Relaxed structures from a DFT study of Mo(HCl)(NH) adsorbed on Mo/N-terminated β-Mo2N(001)

They can include metastable forms and reference structures, such as a clean host or a free molecule. Learned potentials proposed many of the starting structures, and made any amorphous part.

A slab (ClH2Mo73N37), relaxed in rev-vdW-DF2 with the first 72 atoms held:
113
Lattice="12.0037 0 0 -3.0009 9.0027 0 0 0 27.5" pbc="T T F"
Mo 1.511 1.5 6
Mo 7.512 1.5 6
Mo -1.49 4.501 6
Mo 4.511 4.501 6
Mo 1.51 7.502 6
Mo 7.512 7.502 6
N 0.01 0 6.094
N 6.012 0 6.094
N 3.011 3.001 6.094
N 9.013 3.001 6.094
N 0.01 6.002 6.094
N 6.012 6.002 6.094
Mo 4.511 1.5 6.189
Mo 10.513 1.5 6.189
Mo 1.511 4.501 6.189
Mo 7.512 4.501 6.189
Mo -1.49 7.502 6.189
Mo 4.511 7.502 6.189
Mo 3.011 0 7.997
Mo 9.013 0 7.997
Mo 0.01 3.001 7.997
Mo 6.012 3.001 7.997
Mo 3.011 6.002 7.997
Mo 9.013 6.002 7.997
N 1.511 1.5 8.091
N 7.512 1.5 8.091
N -1.49 4.501 8.091
N 4.511 4.501 8.091
N 1.51 7.502 8.091
N 7.512 7.502 8.091
Mo 0.01 0 8.185
Mo 6.012 0 8.185
Mo 3.011 3.001 8.185
Mo 9.013 3.001 8.185
Mo 0.01 6.002 8.185
Mo 6.012 6.002 8.185
Mo 4.511 1.5 9.993
Mo 10.513 1.5 9.993
Mo 1.511 4.501 9.993
Mo 7.512 4.501 9.993
Mo -1.49 7.502 9.993
Mo 4.511 7.502 9.993
N 3.011 0 10.088
N 9.013 0 10.088
N 0.01 3.001 10.088
N 6.012 3.001 10.088
N 3.011 6.002 10.088
N 9.013 6.002 10.088
Mo 1.511 1.5 10.182
Mo 7.512 1.5 10.182
Mo -1.49 4.501 10.182
Mo 4.511 4.501 10.182
Mo 1.51 7.502 10.182
Mo 7.512 7.502 10.182
Mo 0.01 0 11.99
Mo 6.012 0 11.99
Mo 3.011 3.001 11.99
Mo 9.013 3.001 11.99
Mo 0.01 6.002 11.99
Mo 6.012 6.002 11.99
N 4.511 1.5 12.084
N 10.513 1.5 12.084
N 1.511 4.501 12.084
N 7.512 4.501 12.084
N -1.49 7.502 12.084
N 4.511 7.502 12.084
Mo 3.011 0 12.178
Mo 9.013 0 12.178
Mo 0.01 3.001 12.178
Mo 6.012 3.001 12.178
Mo 3.011 6.002 12.178
Mo 9.013 6.002 12.178
N 6.007 0.004 14.048
N 9.034 2.981 14.043
N 6.025 6.005 14.035
Mo 7.526 1.482 14.091
N 3.007 3.011 14.052
Mo 4.502 4.526 14.138
N 0.004 6.002 14.056
Mo 1.491 7.569 14.139
N -2.986 8.998 14.068
Mo 1.502 1.516 14.162
Mo 1.439 4.425 14.223
Mo -1.498 4.498 14.164
Mo 7.522 4.47 14.238
Mo 4.555 7.526 14.235
Mo 7.477 7.521 14.179
Mo 4.515 1.486 14.262
Mo 10.541 1.511 14.264
Mo -1.473 7.507 14.264
Mo 0.003 2.997 15.99
Mo 3.014 2.954 16.046
Mo 6.002 3.034 15.966
Mo 9.044 3.058 16.038
Mo 0.033 5.986 16.049
Mo 2.971 5.997 16.019
Mo 9.03 5.996 15.991
Mo -0.01 9 15.999
Mo 6.134 6.039 16.107
Mo 3.11 8.923 16.139
Mo 5.868 8.947 16.1
Mo -2.971 8.996 16.062
N 7.514 1.611 16.162
N 4.499 4.467 16.266
N 1.437 7.546 16.306
N 1.49 1.514 16.35
N -1.46 4.517 16.353
N 7.596 7.528 16.352
Mo 4.434 6.722 17.77
N 4.397 8.647 17.846
H 7.517 0.359 18.571
Cl 3.919 5.088 19.593
H 4.999 5.031 20.35

A slab (ClH2Mo73N37), relaxed in rev-vdW-DF2 with the first 72 atoms held:
113
Lattice="12.0037 0 0 -3.0009 9.0027 0 0 0 27.5" pbc="T T F"
Mo 1.511 1.5 6
Mo 7.512 1.5 6
Mo -1.49 4.501 6
Mo 4.511 4.501 6
Mo 1.51 7.502 6
Mo 7.512 7.502 6
N 0.01 0 6.094
N 6.012 0 6.094
N 3.011 3.001 6.094
N 9.013 3.001 6.094
N 0.01 6.002 6.094
N 6.012 6.002 6.094
Mo 4.511 1.5 6.189
Mo 10.513 1.5 6.189
Mo 1.511 4.501 6.189
Mo 7.512 4.501 6.189
Mo -1.49 7.502 6.189
Mo 4.511 7.502 6.189
Mo 3.011 0 7.997
Mo 9.013 0 7.997
Mo 0.01 3.001 7.997
Mo 6.012 3.001 7.997
Mo 3.011 6.002 7.997
Mo 9.013 6.002 7.997
N 1.511 1.5 8.091
N 7.512 1.5 8.091
N -1.49 4.501 8.091
N 4.511 4.501 8.091
N 1.51 7.502 8.091
N 7.512 7.502 8.091
Mo 0.01 0 8.185
Mo 6.012 0 8.185
Mo 3.011 3.001 8.185
Mo 9.013 3.001 8.185
Mo 0.01 6.002 8.185
Mo 6.012 6.002 8.185
Mo 4.511 1.5 9.993
Mo 10.513 1.5 9.993
Mo 1.511 4.501 9.993
Mo 7.512 4.501 9.993
Mo -1.49 7.502 9.993
Mo 4.511 7.502 9.993
N 3.011 0 10.088
N 9.013 0 10.088
N 0.01 3.001 10.088
N 6.012 3.001 10.088
N 3.011 6.002 10.088
N 9.013 6.002 10.088
Mo 1.511 1.5 10.182
Mo 7.512 1.5 10.182
Mo -1.49 4.501 10.182
Mo 4.511 4.501 10.182
Mo 1.51 7.502 10.182
Mo 7.512 7.502 10.182
Mo 0.01 0 11.99
Mo 6.012 0 11.99
Mo 3.011 3.001 11.99
Mo 9.013 3.001 11.99
Mo 0.01 6.002 11.99
Mo 6.012 6.002 11.99
N 4.511 1.5 12.084
N 10.513 1.5 12.084
N 1.511 4.501 12.084
N 7.512 4.501 12.084
N -1.49 7.502 12.084
N 4.511 7.502 12.084
Mo 3.011 0 12.178
Mo 9.013 0 12.178
Mo 0.01 3.001 12.178
Mo 6.012 3.001 12.178
Mo 3.011 6.002 12.178
Mo 9.013 6.002 12.178
N 9.015 3.001 14.024
Mo -1.474 4.471 14.042
N 0.009 6.002 14.046
N 6.005 6.012 14.024
N 5.997 0.009 14.062
N 3.011 3.005 14.066
Mo 7.47 7.515 14.115
N -2.989 8.995 14.054
Mo 1.517 1.488 14.168
Mo 7.513 1.537 14.166
Mo 4.543 4.515 14.172
Mo 1.493 7.508 14.17
Mo -1.429 7.563 14.234
Mo 4.49 1.493 14.265
Mo 10.489 1.494 14.268
Mo 1.501 4.493 14.262
Mo 7.482 4.458 14.252
Mo 4.515 7.526 14.267
Mo 0.029 0.033 16.047
Mo 0.002 3.01 15.963
Mo 6.011 3.034 16.034
Mo 0.053 6.03 16.045
Mo 3.004 6 15.971
Mo 0.007 9.002 15.985
Mo 3.014 8.986 16.049
Mo 6.008 9 15.98
Mo 2.971 2.996 16.058
Mo 6.051 5.915 16.131
Mo 8.98 5.943 16.102
Mo 8.917 3.021 16.168
N -1.425 4.493 16.157
N 7.498 7.574 16.232
N 7.475 1.476 16.304
N 4.453 4.493 16.302
N 1.521 1.493 16.356
N 1.52 7.521 16.356
Mo 7.857 5.074 18.013
H 6.102 5.846 17.98
N 8.655 3.355 18.155
H 8.503 2.678 18.913
Cl 8.252 6.454 19.812

A slab (ClH2Mo73N37), relaxed in rev-vdW-DF2 with the first 72 atoms held:
113
Lattice="12.0037 0 0 -3.0009 9.0027 0 0 0 27.5" pbc="T T F"
Mo 1.511 1.5 6
Mo 7.512 1.5 6
Mo -1.49 4.501 6
Mo 4.511 4.501 6
Mo 1.51 7.502 6
Mo 7.512 7.502 6
N 0.01 0 6.094
N 6.012 0 6.094
N 3.011 3.001 6.094
N 9.013 3.001 6.094
N 0.01 6.002 6.094
N 6.012 6.002 6.094
Mo 4.511 1.5 6.189
Mo 10.513 1.5 6.189
Mo 1.511 4.501 6.189
Mo 7.512 4.501 6.189
Mo -1.49 7.502 6.189
Mo 4.511 7.502 6.189
Mo 3.011 0 7.997
Mo 9.013 0 7.997
Mo 0.01 3.001 7.997
Mo 6.012 3.001 7.997
Mo 3.011 6.002 7.997
Mo 9.013 6.002 7.997
N 1.511 1.5 8.091
N 7.512 1.5 8.091
N -1.49 4.501 8.091
N 4.511 4.501 8.091
N 1.51 7.502 8.091
N 7.512 7.502 8.091
Mo 0.01 0 8.185
Mo 6.012 0 8.185
Mo 3.011 3.001 8.185
Mo 9.013 3.001 8.185
Mo 0.01 6.002 8.185
Mo 6.012 6.002 8.185
Mo 4.511 1.5 9.993
Mo 10.513 1.5 9.993
Mo 1.511 4.501 9.993
Mo 7.512 4.501 9.993
Mo -1.49 7.502 9.993
Mo 4.511 7.502 9.993
N 3.011 0 10.088
N 9.013 0 10.088
N 0.01 3.001 10.088
N 6.012 3.001 10.088
N 3.011 6.002 10.088
N 9.013 6.002 10.088
Mo 1.511 1.5 10.182
Mo 7.512 1.5 10.182
Mo -1.49 4.501 10.182
Mo 4.511 4.501 10.182
Mo 1.51 7.502 10.182
Mo 7.512 7.502 10.182
Mo 0.01 0 11.99
Mo 6.012 0 11.99
Mo 3.011 3.001 11.99
Mo 9.013 3.001 11.99
Mo 0.01 6.002 11.99
Mo 6.012 6.002 11.99
N 4.511 1.5 12.084
N 10.513 1.5 12.084
N 1.511 4.501 12.084
N 7.512 4.501 12.084
N -1.49 7.502 12.084
N 4.511 7.502 12.084
Mo 3.011 0 12.178
Mo 9.013 0 12.178
Mo 0.01 3.001 12.178
Mo 6.012 3.001 12.178
Mo 3.011 6.002 12.178
Mo 9.013 6.002 12.178
N -0.007 0.025 14.049
N -0.006 6.011 14.033
Mo 1.525 1.512 14.147
N 3.022 2.996 14.065
N 9.01 3.003 14.052
Mo -1.495 4.527 14.125
Mo 4.534 4.465 14.125
N 6.017 6 14.053
N 3.02 8.985 14.054
Mo 7.524 1.491 14.157
Mo 1.495 4.504 14.243
Mo -1.497 7.534 14.243
Mo 1.483 7.492 14.157
Mo 7.497 7.512 14.156
Mo 4.521 1.485 14.252
Mo 10.471 1.468 14.255
Mo 7.509 4.495 14.258
Mo 4.542 7.524 14.253
Mo 3.024 0.009 15.994
Mo 6.011 0.014 16.047
Mo 9.018 0.002 15.988
Mo 6.015 2.994 15.991
Mo 8.986 2.985 16.047
Mo 3.046 5.98 16.048
Mo 9.002 6.005 15.978
Mo -2.974 8.961 16.039
Mo 0.019 3.006 16.099
Mo 2.95 3.093 16.097
Mo 0.058 5.949 16.113
Mo 6.046 6.007 16.051
N 1.53 1.462 16.278
N 7.517 1.481 16.342
N 4.581 4.489 16.265
N 10.431 4.526 16.256
N 1.517 7.542 16.308
N 7.508 7.52 16.345
Mo 1.444 4.709 17.76
N 0.339 3.217 18.14
H 0.376 2.383 18.741
Cl 2.092 6.148 19.733
H 1.13 6.152 20.649

A slab (ClH2Mo73N37), relaxed in rev-vdW-DF2 with the first 72 atoms held:
113
Lattice="12.0037 0 0 -3.0009 9.0027 0 0 0 27.5" pbc="T T F"
Mo 1.511 1.5 6
Mo 7.512 1.5 6
Mo -1.49 4.501 6
Mo 4.511 4.501 6
Mo 1.51 7.502 6
Mo 7.512 7.502 6
N 0.01 0 6.094
N 6.012 0 6.094
N 3.011 3.001 6.094
N 9.013 3.001 6.094
N 0.01 6.002 6.094
N 6.012 6.002 6.094
Mo 4.511 1.5 6.189
Mo 10.513 1.5 6.189
Mo 1.511 4.501 6.189
Mo 7.512 4.501 6.189
Mo -1.49 7.502 6.189
Mo 4.511 7.502 6.189
Mo 3.011 0 7.997
Mo 9.013 0 7.997
Mo 0.01 3.001 7.997
Mo 6.012 3.001 7.997
Mo 3.011 6.002 7.997
Mo 9.013 6.002 7.997
N 1.511 1.5 8.091
N 7.512 1.5 8.091
N -1.49 4.501 8.091
N 4.511 4.501 8.091
N 1.51 7.502 8.091
N 7.512 7.502 8.091
Mo 0.01 0 8.185
Mo 6.012 0 8.185
Mo 3.011 3.001 8.185
Mo 9.013 3.001 8.185
Mo 0.01 6.002 8.185
Mo 6.012 6.002 8.185
Mo 4.511 1.5 9.993
Mo 10.513 1.5 9.993
Mo 1.511 4.501 9.993
Mo 7.512 4.501 9.993
Mo -1.49 7.502 9.993
Mo 4.511 7.502 9.993
N 3.011 0 10.088
N 9.013 0 10.088
N 0.01 3.001 10.088
N 6.012 3.001 10.088
N 3.011 6.002 10.088
N 9.013 6.002 10.088
Mo 1.511 1.5 10.182
Mo 7.512 1.5 10.182
Mo -1.49 4.501 10.182
Mo 4.511 4.501 10.182
Mo 1.51 7.502 10.182
Mo 7.512 7.502 10.182
Mo 0.01 0 11.99
Mo 6.012 0 11.99
Mo 3.011 3.001 11.99
Mo 9.013 3.001 11.99
Mo 0.01 6.002 11.99
Mo 6.012 6.002 11.99
N 4.511 1.5 12.084
N 10.513 1.5 12.084
N 1.511 4.501 12.084
N 7.512 4.501 12.084
N -1.49 7.502 12.084
N 4.511 7.502 12.084
Mo 3.011 0 12.178
Mo 9.013 0 12.178
Mo 0.01 3.001 12.178
Mo 6.012 3.001 12.178
Mo 3.011 6.002 12.178
Mo 9.013 6.002 12.178
N 3.016 3 14.046
N 0.021 5.981 14.033
N 6.002 6.027 14.041
N -2.978 8.994 14.044
N 6.012 0.003 14.073
Mo 1.521 1.466 14.123
Mo 7.529 1.515 14.107
N 8.999 3.002 14.092
Mo 4.492 4.525 14.121
Mo 10.491 4.508 14.107
Mo 1.525 7.479 14.15
Mo 7.529 7.518 14.133
Mo 10.495 1.486 14.247
Mo -1.498 7.483 14.248
Mo 4.529 1.51 14.251
Mo 1.563 4.544 14.25
Mo 7.513 4.504 14.259
Mo 4.479 7.487 14.264
Mo 3.042 3.022 16.038
Mo 6.064 2.951 15.986
Mo 3.019 5.995 15.982
Mo 6.012 5.951 16.03
Mo 9.026 6.006 15.976
Mo 0.016 6.056 16.024
Mo 0.028 8.989 15.971
Mo 8.941 0.021 16.101
Mo 6.033 0.068 16.066
Mo 11.91 0.109 16.127
Mo 0.009 3.011 16.053
N 1.586 1.464 16.24
Mo 9.036 2.823 16.158
N 10.477 4.541 16.209
N 7.493 7.472 16.234
N 4.544 4.469 16.318
N 1.561 7.504 16.326
N 7.396 1.54 16.924
Mo 10.63 1.475 17.928
H 7.393 1.515 17.959
N -0.129 2.85 18.089
Cl 6.135 8.781 18.675
H 0.344 3.393 18.818

A slab (ClH2Mo73N37), relaxed in rev-vdW-DF2 with the first 72 atoms held:
113
Lattice="12.0037 0 0 -3.0009 9.0027 0 0 0 27.5" pbc="T T F"
Mo 1.511 1.5 6
Mo 7.512 1.5 6
Mo -1.49 4.501 6
Mo 4.511 4.501 6
Mo 1.51 7.502 6
Mo 7.512 7.502 6
N 0.01 0 6.094
N 6.012 0 6.094
N 3.011 3.001 6.094
N 9.013 3.001 6.094
N 0.01 6.002 6.094
N 6.012 6.002 6.094
Mo 4.511 1.5 6.189
Mo 10.513 1.5 6.189
Mo 1.511 4.501 6.189
Mo 7.512 4.501 6.189
Mo -1.49 7.502 6.189
Mo 4.511 7.502 6.189
Mo 3.011 0 7.997
Mo 9.013 0 7.997
Mo 0.01 3.001 7.997
Mo 6.012 3.001 7.997
Mo 3.011 6.002 7.997
Mo 9.013 6.002 7.997
N 1.511 1.5 8.091
N 7.512 1.5 8.091
N -1.49 4.501 8.091
N 4.511 4.501 8.091
N 1.51 7.502 8.091
N 7.512 7.502 8.091
Mo 0.01 0 8.185
Mo 6.012 0 8.185
Mo 3.011 3.001 8.185
Mo 9.013 3.001 8.185
Mo 0.01 6.002 8.185
Mo 6.012 6.002 8.185
Mo 4.511 1.5 9.993
Mo 10.513 1.5 9.993
Mo 1.511 4.501 9.993
Mo 7.512 4.501 9.993
Mo -1.49 7.502 9.993
Mo 4.511 7.502 9.993
N 3.011 0 10.088
N 9.013 0 10.088
N 0.01 3.001 10.088
N 6.012 3.001 10.088
N 3.011 6.002 10.088
N 9.013 6.002 10.088
Mo 1.511 1.5 10.182
Mo 7.512 1.5 10.182
Mo -1.49 4.501 10.182
Mo 4.511 4.501 10.182
Mo 1.51 7.502 10.182
Mo 7.512 7.502 10.182
Mo 0.01 0 11.99
Mo 6.012 0 11.99
Mo 3.011 3.001 11.99
Mo 9.013 3.001 11.99
Mo 0.01 6.002 11.99
Mo 6.012 6.002 11.99
N 4.511 1.5 12.084
N 10.513 1.5 12.084
N 1.511 4.501 12.084
N 7.512 4.501 12.084
N -1.49 7.502 12.084
N 4.511 7.502 12.084
Mo 3.011 0 12.178
Mo 9.013 0 12.178
Mo 0.01 3.001 12.178
Mo 6.012 3.001 12.178
Mo 3.011 6.002 12.178
Mo 9.013 6.002 12.178
N 0.01 0.008 14.045
N 6.009 0.019 14.024
N 2.995 3.022 14.057
N 9.019 2.997 14.066
N 0.015 6.012 14.051
N 6.017 6.004 14.067
Mo 1.507 7.529 14.127
Mo 7.503 7.517 14.073
Mo 1.497 1.502 14.165
Mo 4.499 1.527 14.249
Mo 7.516 1.469 14.164
Mo 1.437 4.446 14.231
Mo -1.474 4.483 14.163
Mo 4.542 4.521 14.168
Mo 4.531 7.538 14.234
Mo 10.535 1.516 14.261
Mo 7.481 4.487 14.273
Mo -1.481 7.507 14.252
Mo 0.093 0.033 16.043
Mo 3.005 0.005 15.981
Mo 0.004 2.996 15.981
Mo 3.016 3.004 16.042
Mo 6.003 3.005 16.001
Mo -0.057 5.993 16.045
Mo 2.977 5.998 16.039
Mo 9.037 5.973 15.96
Mo 6.096 0.033 16.11
Mo 8.996 3.019 16.057
Mo 5.93 6.089 16.141
N 7.656 7.486 16.13
Mo 5.988 8.858 16.098
N 1.422 7.525 16.236
N 7.541 1.56 16.331
N 4.528 4.448 16.309
N 1.53 1.546 16.358
N -1.484 4.464 16.357
N 5.779 7.534 17.835
H 2.94 5.891 17.873
Mo 3.874 7.518 17.915
H 6.498 7.451 18.562
Cl 2.723 7.875 19.865
